Relaxed crystal structures

CrTa3Se6 (P6322), relaxed in r2SCAN:
{"group": "P6_322", "cell": {"a": 6.006, "c": 12.948}, "sites": [["Cr", "2c", "1/3", "2/3", 0.25], ["Ta", "2a", 0, 0, 0], ["Ta", "4f", "1/3", "2/3", 0.5007], ["Se", "12i", 0.0037, 0.3331, 0.8713]]}

FeTa3S6 (P6322), relaxed in r2SCAN:
{"group": "P6_322", "cell": {"a": 5.769, "c": 12.318}, "sites": [["Fe", "2c", "1/3", "2/3", 0.25], ["Ta", "2a", 0, 0, 0], ["Ta", "4f", "1/3", "2/3", 0.5018], ["S", "12i", 0, 0.3324, 0.3732]]}

FeTa3S6 (P6322), relaxed in r2SCAN+U:
{"group": "P6_322", "cell": {"a": 5.783, "c": 12.542}, "sites": [["Fe", "2c", "1/3", "2/3", 0.25], ["Ta", "2a", 0, 0, 0], ["Ta", "4f", "1/3", "2/3", 0.5016], ["S", "12i", -0.0009, 0.3316, 0.3759]]}

Nb3VSe6 (P6322), relaxed in r2SCAN:
{"group": "P6_322", "cell": {"a": 6.056, "c": 12.797}, "sites": [["Nb", "2a", 0, 0, 0], ["Nb", "4f", "1/3", "2/3", 0.5001], ["V", "2c", "1/3", "2/3", 0.25], ["Se", "12i", 0.002, 0.3327, 0.8706]]}

CrTa3S6 (P6322), relaxed in r2SCAN:
{"group": "P6_322", "cell": {"a": 5.752, "c": 12.262}, "sites": [["Cr", "2c", "1/3", "2/3", 0.25], ["Ta", "2a", 0, 0, 0], ["Ta", "4f", "1/3", "2/3", 0.5032], ["S", "12i", -0.0017, 0.3318, 0.8718]]}
